Relaxed structures: P63/mmc Hf(0001) on P63/mcm Ti5Si3(0001)

16 cells of Hf(0001) on 3 of Ti5Si3(0001), with [2-1-10] along [1-100]; the film is strained by +1.2% and +1.2% in the plane and −0.4% along its normal. The learned potential PET-MAD placed the film on the substrate, for up to three pairs of terminations. DFT then relaxed up to 6 Å on each side of the interface, with the rest of the substrate held and the rest of the film rigid, and the same atoms of each slab alone.

The interface (Hf80Si45Ti75), relaxed in r2SCAN+rVV10:
200
Lattice="0 12.8864 0 -11.16 -6.4432 0 0 0 38.4" pbc="T T F"
Ti -7.443 -4.289 7.383
Ti -3.724 -2.15 7.382
Ti -3.723 2.154 7.383
Ti -7.444 4.294 7.382
Ti -0.004 4.294 7.382
Ti -0.003 8.597 7.383
Si -8.909 -2.541 8.559
Si -4.502 0.001 8.556
Si -8.91 2.546 8.562
Si -1.47 2.546 8.562
Si -5.189 3.902 8.559
Si -8.222 6.444 8.556
Si -0.782 6.444 8.556
Si -5.19 8.989 8.562
Si -1.469 10.345 8.559
Ti -10.235 -4.845 8.801
Ti -6.517 -1.594 8.801
Ti -9.287 0.002 8.802
Ti -1.847 0.002 8.802
Ti -6.515 1.598 8.801
Ti -10.237 4.849 8.801
Ti -2.797 4.849 8.801
Ti -5.567 6.446 8.802
Ti -2.795 8.041 8.801
Ti -7.44 -4.296 9.879
Ti -3.721 -2.147 9.879
Ti -3.72 2.147 9.879
Ti -7.441 4.296 9.879
Ti -0.001 4.296 9.879
Ti 0 8.59 9.879
Si -9.699 -3.914 11.22
Si -5.979 -2.531 11.221
Ti -8.367 -1.609 11.181
Si -10.359 -0.001 11.222
Ti -5.581 -0.002 11.181
Si -2.919 -0.001 11.222
Ti -8.368 1.607 11.181
Ti -0.928 1.607 11.181
Si -5.979 2.529 11.22
Si -9.699 3.912 11.221
Si -2.259 3.912 11.221
Ti -4.647 4.834 11.181
Ti -9.301 6.442 11.181
Si -6.639 6.442 11.222
Ti -1.861 6.442 11.181
Ti -4.649 8.05 11.181
Si -2.259 8.973 11.22
Ti -0.927 11.277 11.181
Ti -7.44 -4.295 12.458
Ti -3.721 -2.148 12.457
Ti -3.72 2.148 12.458
Ti -7.441 4.295 12.457
Ti -0.001 4.295 12.457
Ti 0 8.591 12.458
Ti -10.23 -4.832 13.736
Si -8.899 -2.527 13.736
Ti -6.51 -1.611 13.736
Ti -9.3 0 13.736
Si -4.522 0 13.736
Ti -1.86 0 13.736
Ti -6.51 1.611 13.736
Si -8.899 2.527 13.736
Si -1.459 2.527 13.736
Si -5.179 3.916 13.736
Ti -10.23 4.832 13.736
Ti -2.79 4.832 13.736
Si -8.242 6.443 13.736
Ti -5.58 6.443 13.736
Si -0.802 6.443 13.736
Ti -2.79 8.054 13.736
Si -5.179 8.97 13.736
Si -1.459 10.36 13.736
Ti -3.695 2.144 14.982
Ti -7.456 4.316 14.983
Ti -0.008 8.582 15.048
Ti -3.724 10.727 15.047
Ti -7.464 -4.287 15.052
Ti -11.139 -2.165 15.051
Si -5.953 2.576 16.135
Ti -5.643 0.021 16.242
Ti -8.321 1.563 16.24
Si -2.232 3.928 16.238
Si -6.637 6.475 16.24
Ti -0.899 11.327 16.232
Si -9.731 -3.971 16.305
Si -6 -2.543 16.3
Si -10.368 -0.023 16.305
Si -2.996 -0.002 16.33
Si -9.662 3.846 16.336
Ti -4.626 4.871 16.282
Ti -1.833 6.464 16.337
Ti -4.647 8.094 16.34
Ti -8.416 -1.687 16.356
Ti -0.984 1.617 16.35
Ti -9.263 6.399 16.351
Si -2.231 9.024 16.401
Ti -3.759 2.271 17.525
Ti -7.306 4.327 17.527
Ti -7.561 -4.333 17.796
Ti -11.131 -2.281 17.791
Ti -3.833 -2.137 17.78
Ti -11.104 2.061 17.783
Si -1.526 10.255 18.501
Ti -6.587 -1.333 18.563
Ti -9.03 0.078 18.567
Ti -6.44 1.754 18.569
Ti -2.768 4.874 18.642
Ti -5.541 6.48 18.641
Ti -10.373 -5.083 18.697
Ti -1.903 -0.11 18.711
Si -4.501 0.179 18.691
Si -8.77 2.65 18.673
Ti -10.313 4.755 18.708
Ti -2.864 7.919 18.714
Si -5.113 4.017 18.935
Si -0.637 6.29 18.946
Si -8.876 -2.489 19.026
Si -1.587 2.43 18.959
Si -8.255 6.288 18.963
Si -5.386 9.036 18.965
Hf -3.949 2.258 20.614
Hf -7.212 4.144 20.611
Hf -6.991 -2.427 21.109
Hf -4.153 -0.905 21.071
Hf -9.732 -0.837 21.115
Hf -6.978 0.737 21.119
Hf -9.821 2.374 21.075
Hf -1.303 4.131 21.075
Hf -4.198 5.587 21.142
Hf -6.899 7.359 21.082
Hf -1.394 10.426 21.086
Hf -9.721 -3.987 21.215
Hf -1.26 0.802 21.246
Hf -9.811 5.732 21.25
Hf -1.469 7.276 21.252
Hf -4.091 8.78 21.259
Hf -5.027 0.805 23.525
Hf -7.91 2.47 23.527
Hf -2.355 2.466 23.527
Hf -5.143 3.937 23.541
Hf -7.815 5.615 23.527
Hf -7.867 -4.034 23.588
Hf -10.687 -2.405 23.588
Hf -5.124 -2.408 23.578
Hf -2.32 -0.853 23.595
Hf -7.902 -0.841 23.608
Hf -10.65 0.784 23.581
Hf -10.702 3.986 23.596
Hf -2.308 5.628 23.63
Hf -5.1 7.236 23.634
Hf -10.661 -5.619 23.676
Hf -2.284 8.886 23.665
Hf -9.742 -4.028 26.069
Hf -6.952 -2.417 26.069
Hf -9.742 -0.807 26.069
Hf -4.162 -0.807 26.069
Hf -6.952 0.804 26.069
Hf -1.372 0.804 26.069
Hf -9.742 2.415 26.069
Hf -4.162 2.415 26.069
Hf -6.952 4.026 26.069
Hf -1.372 4.026 26.069
Hf -9.742 5.637 26.069
Hf -4.162 5.637 26.069
Hf -6.952 7.247 26.069
Hf -1.372 7.247 26.069
Hf -4.162 8.858 26.069
Hf -1.372 10.469 26.069
Hf -10.674 -5.645 28.625
Hf -7.884 -4.034 28.625
Hf -10.674 -2.424 28.625
Hf -5.094 -2.424 28.625
Hf -7.884 -0.813 28.625
Hf -2.304 -0.813 28.625
Hf -10.674 0.798 28.625
Hf -5.094 0.798 28.625
Hf -7.884 2.409 28.625
Hf -2.304 2.409 28.625
Hf -10.674 4.02 28.625
Hf -5.094 4.02 28.625
Hf -7.884 5.63 28.625
Hf -2.304 5.63 28.625
Hf -5.094 7.241 28.625
Hf -2.304 8.852 28.625
Hf -9.747 -4.04 31.028
Hf -6.957 -2.43 31.028
Hf -9.747 -0.819 31.028
Hf -4.167 -0.819 31.028
Hf -6.957 0.792 31.028
Hf -1.377 0.792 31.028
Hf -9.747 2.403 31.028
Hf -4.167 2.403 31.028
Hf -6.957 4.014 31.028
Hf -1.377 4.014 31.028
Hf -9.747 5.624 31.028
Hf -4.167 5.624 31.028
Hf -6.957 7.235 31.028
Hf -1.377 7.235 31.028
Hf -4.167 8.846 31.028
Hf -1.377 10.457 31.028

The strained slab of P63/mmc Hf(0001) alone (Hf80), relaxed in r2SCAN+rVV10:
80
Lattice="0 12.8864 0 -11.16 -6.4432 0 0 0 23.04" pbc="T T F"
Hf -9.758 -4.057 6.628
Hf -6.968 -2.445 6.629
Hf -9.756 -0.835 6.629
Hf -4.178 -0.835 6.628
Hf -6.967 0.775 6.63
Hf -1.387 0.777 6.63
Hf -9.757 2.387 6.629
Hf -4.176 2.387 6.629
Hf -6.967 3.998 6.629
Hf -1.387 3.996 6.629
Hf -9.757 5.609 6.63
Hf -4.178 5.608 6.629
Hf -6.967 7.218 6.629
Hf -1.387 7.22 6.629
Hf -4.176 8.83 6.63
Hf -1.388 10.439 6.628
Hf -10.691 -5.674 8.974
Hf -7.901 -4.064 8.973
Hf -10.691 -2.453 8.973
Hf -5.112 -2.453 8.973
Hf -7.901 -0.842 8.975
Hf -2.321 -0.843 8.973
Hf -10.691 0.768 8.973
Hf -5.11 0.769 8.974
Hf -7.901 2.38 8.974
Hf -2.321 2.38 8.974
Hf -10.692 3.99 8.973
Hf -5.111 3.99 8.974
Hf -7.901 5.601 8.974
Hf -2.321 5.601 8.973
Hf -5.111 7.212 8.974
Hf -2.321 8.823 8.975
Hf -9.76 -4.061 11.521
Hf -6.97 -2.45 11.521
Hf -9.76 -0.839 11.521
Hf -4.18 -0.839 11.521
Hf -6.97 0.772 11.521
Hf -1.39 0.772 11.521
Hf -9.76 2.382 11.521
Hf -4.18 2.382 11.521
Hf -6.97 3.993 11.521
Hf -1.39 3.993 11.521
Hf -9.76 5.604 11.521
Hf -4.18 5.604 11.521
Hf -6.97 7.215 11.521
Hf -1.39 7.215 11.521
Hf -4.18 8.826 11.521
Hf -1.39 10.436 11.521
Hf -10.691 -5.678 14.076
Hf -7.901 -4.067 14.076
Hf -10.691 -2.456 14.076
Hf -5.111 -2.456 14.076
Hf -7.901 -0.845 14.076
Hf -2.321 -0.845 14.076
Hf -10.691 0.765 14.076
Hf -5.111 0.765 14.076
Hf -7.901 2.376 14.076
Hf -2.321 2.376 14.076
Hf -10.691 3.987 14.076
Hf -5.111 3.987 14.076
Hf -7.901 5.598 14.076
Hf -2.321 5.598 14.076
Hf -5.111 7.209 14.076
Hf -2.321 8.819 14.076
Hf -9.764 -4.073 16.479
Hf -6.974 -2.462 16.479
Hf -9.764 -0.851 16.479
Hf -4.184 -0.851 16.479
Hf -6.974 0.759 16.479
Hf -1.394 0.759 16.479
Hf -9.764 2.37 16.479
Hf -4.184 2.37 16.479
Hf -6.974 3.981 16.479
Hf -1.394 3.981 16.479
Hf -9.764 5.592 16.479
Hf -4.184 5.592 16.479
Hf -6.974 7.203 16.479
Hf -1.394 7.203 16.479
Hf -4.184 8.813 16.479
Hf -1.394 10.424 16.479

The interface (Hf80Si45Ti75), relaxed in r2SCAN+rVV10:
200
Lattice="0 12.8864 0 -11.16 -6.4432 0 0 0 38.4" pbc="T T F"
Ti -7.443 -4.29 7.254
Ti -3.724 2.153 7.254
Ti -0.004 8.596 7.254
Si -8.892 -2.551 8.412
Si -4.502 0.02 8.407
Si -8.926 2.535 8.408
Si -1.486 2.535 8.408
Si -5.172 3.892 8.412
Si -8.222 6.463 8.407
Si -0.782 6.463 8.407
Si -5.206 8.978 8.408
Si -1.452 10.335 8.412
Ti -10.232 -4.871 8.639
Ti -6.543 -1.584 8.641
Ti -9.266 0.019 8.64
Ti -1.826 0.019 8.64
Ti -6.512 1.572 8.639
Ti -10.262 4.86 8.641
Ti -2.822 4.86 8.641
Ti -5.546 6.462 8.64
Ti -2.792 8.015 8.639
Ti -3.723 -2.147 9.585
Ti -7.443 4.296 9.585
Ti -0.003 4.296 9.585
Ti -7.439 -4.295 9.737
Ti -3.719 2.148 9.737
Ti 0.001 8.591 9.737
Si -9.715 -3.899 11.026
Si -5.96 -2.525 11.027
Ti -8.363 -1.612 11.002
Si -10.365 -0.021 11.027
Ti -5.581 0.005 11.002
Si -2.925 -0.021 11.027
Ti -8.373 1.605 11.001
Ti -0.933 1.605 11.001
Si -5.995 2.544 11.026
Si -9.68 3.919 11.027
Si -2.24 3.919 11.027
Ti -4.643 4.831 11.002
Ti -9.301 6.448 11.002
Si -6.645 6.422 11.027
Ti -1.861 6.448 11.002
Ti -4.653 8.048 11.001
Si -2.275 8.988 11.026
Ti -0.923 11.274 11.002
Ti -7.441 -4.295 12.275
Ti -3.721 -2.148 12.278
Ti -3.721 2.148 12.275
Ti -7.441 4.295 12.278
Ti -0.001 4.295 12.278
Ti -0.001 8.591 12.275
Ti -10.23 -4.832 13.551
Si -8.899 -2.527 13.551
Ti -6.51 -1.611 13.551
Ti -9.3 0 13.551
Si -4.522 0 13.551
Ti -1.86 0 13.551
Ti -6.51 1.611 13.551
Si -8.899 2.527 13.551
Si -1.459 2.527 13.551
Si -5.179 3.916 13.551
Ti -10.23 4.832 13.551
Ti -2.79 4.832 13.551
Si -8.242 6.443 13.551
Ti -5.58 6.443 13.551
Si -0.802 6.443 13.551
Ti -2.79 8.054 13.551
Si -5.179 8.97 13.551
Si -1.459 10.36 13.551
Ti -7.436 -4.288 14.831
Ti -3.719 -2.146 14.84
Ti -3.716 2.139 14.833
Ti -7.44 4.296 14.838
Ti -0.001 4.295 14.821
Ti -0.01 8.591 14.832
Si -9.717 -3.898 16.07
Si -5.958 -2.482 16.075
Ti -8.376 -1.604 16.13
Si -10.366 -0.022 16.072
Si -2.889 -0.04 16.077
Ti -8.33 1.574 16.055
Ti -0.922 1.617 16.13
Si -5.953 2.575 16.147
Si -9.674 3.871 16.145
Si -2.24 3.922 16.072
Ti -4.636 4.889 16.058
Ti -9.354 6.429 16.056
Si -6.691 6.444 16.146
Ti -1.863 6.436 16.126
Si -2.312 8.968 16.075
Ti -5.528 0.032 16.158
Ti -4.704 8.085 16.159
Ti -0.927 11.219 16.158
Ti -7.446 -4.172 17.352
Ti -11.158 -2.15 17.442
Ti -3.612 2.09 17.356
Ti -0.104 8.532 17.352
Ti -7.439 4.298 17.522
Ti -3.717 -2.145 17.577
Si -8.957 2.557 18.442
Si -5.175 3.851 18.448
Si -8.185 6.483 18.448
Ti -6.577 -1.518 18.483
Ti -1.744 0.015 18.486
Ti -2.838 7.952 18.49
Ti -10.121 -4.781 18.565
Ti -9.39 0.071 18.563
Ti -6.532 1.589 18.558
Ti -2.803 4.716 18.567
Ti -10.235 4.864 18.559
Ti -5.546 6.436 18.556
Si -8.927 -2.44 18.89
Si -4.524 -0.056 18.873
Si -1.371 2.515 18.893
Si -0.859 6.375 18.873
Si -5.132 8.999 18.86
Si -1.505 10.395 18.872
Ti -11.124 2.202 19.77
Ti -3.79 2.153 19.789
Ti -7.407 8.533 19.782
Hf -11.154 -2.137 20.476
Hf -5.543 -2.242 21.111
Hf -8.275 -0.699 21.137
Hf -2.886 -0.508 21.121
Hf -0.196 1.077 21.133
Hf -8.385 2.648 21.088
Hf -5.529 4.316 21.093
Hf -8.406 5.948 21.094
Hf -2.687 6.085 21.127
Hf -2.71 9.209 21.125
Hf -5.315 7.493 21.244
Hf -0.09 10.977 21.25
Hf -5.737 0.868 21.252
Hf -8.844 -3.739 21.744
Hf -10.937 0.696 21.739
Hf -2.533 3.102 21.741
Hf -3.721 -2.143 23.593
Hf -6.483 -0.616 23.716
Hf -1.012 -0.512 23.712
Hf -3.746 1.035 23.689
Hf -6.482 2.746 23.661
Hf -9.264 4.246 23.666
Hf -6.569 5.909 23.661
Hf -3.659 7.584 23.712
Hf -6.45 9.127 23.691
Hf -0.958 9.19 23.704
Hf -9.384 -1.887 23.767
Hf -9.068 1.103 23.797
Hf -0.657 2.641 23.763
Hf -3.853 4.485 23.802
Hf -1.102 5.708 23.758
Hf -9.392 7.309 23.799
Hf -11.155 -5.362 26.202
Hf -8.365 -3.751 26.202
Hf -11.155 -2.14 26.202
Hf -5.575 -2.14 26.202
Hf -8.365 -0.53 26.202
Hf -2.785 -0.53 26.202
Hf -11.155 1.081 26.202
Hf -5.575 1.081 26.202
Hf -8.365 2.692 26.202
Hf -2.785 2.692 26.202
Hf -11.155 4.303 26.202
Hf -5.575 4.303 26.202
Hf -8.365 5.914 26.202
Hf -2.785 5.913 26.202
Hf -5.575 7.524 26.202
Hf -2.785 9.135 26.202
Hf -9.297 -5.368 28.758
Hf -6.507 -3.757 28.758
Hf -9.297 -2.147 28.758
Hf -3.717 -2.147 28.758
Hf -6.507 -0.536 28.758
Hf -0.927 -0.536 28.758
Hf -9.297 1.075 28.758
Hf -3.717 1.075 28.758
Hf -6.507 2.686 28.758
Hf -0.927 2.686 28.758
Hf -9.297 4.297 28.758
Hf -3.717 4.297 28.758
Hf -6.507 5.907 28.758
Hf -0.927 5.907 28.758
Hf -3.717 7.518 28.758
Hf -0.927 9.129 28.758
Hf -8.37 -3.764 31.16
Hf -5.58 -2.153 31.16
Hf -8.37 -0.542 31.16
Hf -2.79 -0.542 31.16
Hf -5.58 1.069 31.16
Hf 0 1.069 31.16
Hf -8.37 2.68 31.16
Hf -2.79 2.68 31.16
Hf -5.58 4.29 31.16
Hf 0 4.29 31.16
Hf -8.37 5.901 31.16
Hf -2.79 5.901 31.16
Hf -5.58 7.512 31.16
Hf 0 7.512 31.16
Hf -2.79 9.123 31.16
Hf 0 10.734 31.16

The interface (Hf80Si45Ti75), relaxed in r2SCAN+rVV10:
200
Lattice="0 12.8864 0 -11.16 -6.4432 0 0 0 36" pbc="T T F"
Si -8.886 -2.504 6.51
Si -4.543 0.001 6.508
Si -8.886 2.508 6.51
Si -1.446 2.507 6.51
Si -5.166 3.939 6.51
Si -8.263 6.444 6.508
Si -0.823 6.444 6.508
Si -5.166 8.951 6.51
Si -1.446 10.382 6.51
Ti -10.249 -4.869 6.605
Ti -6.53 -1.569 6.608
Ti -9.253 0.003 6.609
Ti -1.813 0.003 6.609
Ti -6.529 1.574 6.605
Ti -10.251 4.874 6.608
Ti -2.811 4.874 6.608
Ti -5.533 6.446 6.609
Ti -2.809 8.018 6.605
Ti -7.439 -4.295 7.574
Ti -3.721 -2.147 7.573
Ti -3.72 2.148 7.574
Ti -7.441 4.296 7.573
Ti -0.001 4.296 7.573
Ti 0 8.591 7.574
Si -9.692 -3.901 8.99
Si -5.972 -2.543 8.992
Ti -8.361 -1.599 9.03
Si -10.374 0 8.992
Ti -5.595 -0.001 9.027
Si -2.935 0 8.992
Ti -8.362 1.597 9.029
Ti -0.922 1.597 9.029
Si -5.972 2.542 8.99
Si -9.692 3.9 8.992
Si -2.252 3.9 8.992
Ti -4.641 4.844 9.03
Ti -9.315 6.442 9.027
Si -6.654 6.443 8.992
Ti -1.875 6.442 9.027
Ti -4.643 8.041 9.029
Si -2.252 8.985 8.99
Ti -0.921 11.288 9.03
Ti -7.44 -4.295 10.262
Ti -3.72 -2.149 10.262
Ti -3.72 2.148 10.262
Ti -7.44 4.295 10.262
Ti 0 4.295 10.262
Ti 0 8.591 10.262
Ti -10.23 -4.832 11.543
Si -8.899 -2.527 11.543
Ti -6.51 -1.611 11.543
Ti -9.3 0 11.543
Si -4.522 0 11.543
Ti -1.86 0 11.543
Ti -6.51 1.611 11.543
Si -8.899 2.527 11.543
Si -1.459 2.527 11.543
Si -5.179 3.916 11.543
Ti -10.23 4.832 11.543
Ti -2.79 4.832 11.543
Si -8.242 6.443 11.543
Ti -5.58 6.443 11.543
Si -0.802 6.443 11.543
Ti -2.79 8.054 11.543
Si -5.179 8.97 11.543
Si -1.459 10.36 11.543
Ti -7.433 -4.271 12.819
Ti -3.721 -2.148 12.845
Ti -3.701 2.132 12.818
Ti -7.44 4.296 12.784
Ti 0 4.295 12.816
Ti -0.023 8.583 12.818
Ti -8.335 1.582 14.033
Ti -4.638 4.881 14.03
Ti -9.345 6.43 14.032
Si -9.707 -3.906 14.06
Si -5.974 -2.488 14.129
Ti -8.373 -1.608 14.12
Si -10.359 -0.012 14.057
Ti -5.544 0.019 14.123
Si -2.888 -0.024 14.125
Ti -0.928 1.617 14.122
Si -5.941 2.545 14.072
Si -9.708 3.876 14.071
Si -2.251 3.921 14.057
Ti -1.857 6.441 14.123
Si -6.67 6.469 14.071
Ti -4.682 8.075 14.12
Si -2.294 8.96 14.125
Ti -0.93 11.24 14.122
Ti -7.442 4.296 15.258
Ti -7.436 -4.23 15.368
Ti -3.662 2.113 15.367
Ti -0.002 4.296 15.391
Ti -0.056 8.556 15.367
Ti -3.718 -2.147 15.458
Ti -10.166 -4.825 16.534
Ti -9.341 0.053 16.532
Si -8.87 2.553 16.471
Si -5.217 3.927 16.462
Ti -2.816 4.77 16.529
Si -8.234 6.407 16.468
Ti -6.512 1.618 16.561
Ti -10.217 4.829 16.565
Ti -5.589 6.44 16.561
Ti -6.504 -1.575 16.721
Ti -1.828 -0.025 16.706
Ti -2.824 8.039 16.715
Si -8.897 -2.473 16.826
Si -1.414 2.494 16.832
Si -0.852 6.418 16.832
Si -1.45 10.329 16.848
Si -4.497 0.018 16.862
Si -5.203 8.984 16.874
Ti -7.436 4.298 17.663
Ti -10.977 2.212 17.804
Ti -3.874 2.281 17.802
Ti -7.48 8.398 17.801
Ti -0.001 4.293 18.002
Ti -3.705 10.745 18.032
Hf -8.412 -0.73 19.217
Hf -0.148 1.2 19.216
Hf -2.604 5.96 19.212
Hf -5.759 0.787 19.366
Hf -8.503 2.441 19.442
Hf -5.302 4.293 19.445
Hf -8.517 6.143 19.44
Hf -5.261 7.489 19.37
Hf -0.161 11.026 19.368
Hf -8.763 -3.629 19.74
Hf -5.894 -2.368 19.674
Hf -2.825 -0.15 19.679
Hf -11.081 0.668 19.736
Hf -2.477 2.954 19.735
Hf -2.453 8.951 19.678
Hf 0.001 4.296 20.467
Hf -7.441 4.296 21.84
Hf -4.685 2.521 21.925
Hf -10.349 2.8 21.926
Hf -7.284 7.561 21.928
Hf -4.712 -0.535 22.047
Hf -7.426 1.028 21.958
Hf -10.271 5.919 21.957
Hf -4.615 5.936 21.956
Hf -4.622 9.067 22.049
Hf -1.826 10.797 22.043
Hf -7.581 -2.159 22.076
Hf -1.802 1.194 22.082
Hf -1.778 7.403 22.079
Hf -10.136 -3.965 22.263
Hf -10.1 -0.346 22.264
Hf -2.086 4.31 22.262
Hf -8.37 -3.76 24.542
Hf -5.58 -2.15 24.542
Hf -8.37 -0.539 24.542
Hf -2.79 -0.539 24.542
Hf -5.58 1.072 24.542
Hf 0 1.072 24.542
Hf -8.37 2.683 24.542
Hf -2.79 2.683 24.542
Hf -5.58 4.294 24.542
Hf 0 4.294 24.542
Hf -8.37 5.905 24.542
Hf -2.79 5.904 24.542
Hf -5.58 7.515 24.542
Hf 0 7.515 24.542
Hf -2.79 9.126 24.542
Hf 0 10.737 24.542
Hf -10.226 -3.765 27.098
Hf -7.436 -2.154 27.098
Hf -10.226 -0.543 27.098
Hf -4.646 -0.543 27.098
Hf -7.436 1.068 27.098
Hf -1.856 1.068 27.098
Hf -10.226 2.678 27.098
Hf -4.646 2.678 27.098
Hf -7.436 4.289 27.098
Hf -1.856 4.289 27.098
Hf -10.226 5.9 27.098
Hf -4.646 5.9 27.098
Hf -7.436 7.511 27.098
Hf -1.856 7.511 27.098
Hf -4.646 9.122 27.098
Hf -1.856 10.732 27.098
Hf -11.152 -5.381 29.5
Hf -8.362 -3.77 29.5
Hf -11.152 -2.16 29.5
Hf -5.572 -2.159 29.5
Hf -8.362 -0.549 29.5
Hf -2.782 -0.549 29.5
Hf -11.152 1.062 29.5
Hf -5.572 1.062 29.5
Hf -8.362 2.673 29.5
Hf -2.782 2.673 29.5
Hf -11.152 4.284 29.5
Hf -5.572 4.284 29.5
Hf -8.362 5.895 29.5
Hf -2.782 5.894 29.5
Hf -5.572 7.505 29.5
Hf -2.782 9.116 29.5
